Relaxed point defects in LuSb3O9 (P21/m)

Each is one defect in a periodic cell, named by the atoms that it adds and removes. Nearby atoms may have rearranged, and its site needn't be the most stable one. Unless it was free, the lattice is the bulk crystal's, which may come from another functional.

One interstitial Ag atom (AgLu4O36Sb12), relaxed in r2SCAN with the lattice free:
53
Lattice="-5.2834 -7.4429 0.0657 -5.2834 7.4429 0.0657 5.7538 0 -8.2689" pbc="T T T"
O -0.141 5.596 -8.102
O 0.007 -1.847 -8.043
O 2.2 -3.239 -7.323
O 2.2 -0.456 -7.323
O 2.04 4.165 -7.173
O -3.244 -0.417 -7.107
O -0.361 -4.182 -6.413
O -0.361 0.487 -6.413
O -0.392 3.233 -6.413
O -5.676 0.516 -6.348
Sb 3.155 -0.031 -5.763
O 2.477 1.865 -5.676
Sb -2.129 3.779 -5.698
Sb -2.111 -3.692 -5.647
Sb -2.111 -0.003 -5.647
O -2.807 1.883 -5.611
O -1.414 -1.847 -5.351
O -1.405 5.596 -5.353
Lu 0.471 1.879 -4.7
Lu -4.813 1.869 -4.635
O 1.633 -0.298 -4.379
O -3.639 -3.384 -4.282
O -3.639 -0.31 -4.282
O -3.651 4.046 -4.313
O -1.114 -4.029 -3.864
O -1.114 0.334 -3.864
O -1.118 3.407 -3.894
O -6.401 0.341 -3.828
Lu 0.058 -1.847 -3.555
Lu -5.239 -1.847 -3.508
O -3.368 -5.55 -2.85
O -3.368 1.855 -2.85
O -7.259 -1.847 -2.554
Sb -2.653 -3.734 -2.486
O -1.946 -1.847 -2.548
Sb -2.653 0.04 -2.486
Sb -7.923 0.097 -2.46
Sb -2.639 3.651 -2.525
O -4.407 -3.227 -1.78
O -4.407 -0.468 -1.78
O 0.891 -0.457 -1.836
O -4.393 4.206 -1.77
O -1.674 0.547 -0.962
O -6.923 -4.142 -0.877
O -6.923 0.447 -0.877
O -6.958 3.202 -0.896
Ag -7.935 -1.847 -0.178
O -4.625 -5.589 -0.133
O -4.625 1.895 -0.133
Sb -5.207 -3.744 0.039
Sb -5.207 0.049 0.039
Sb -0.045 0.035 -0.025
Sb -5.329 3.713 0.041
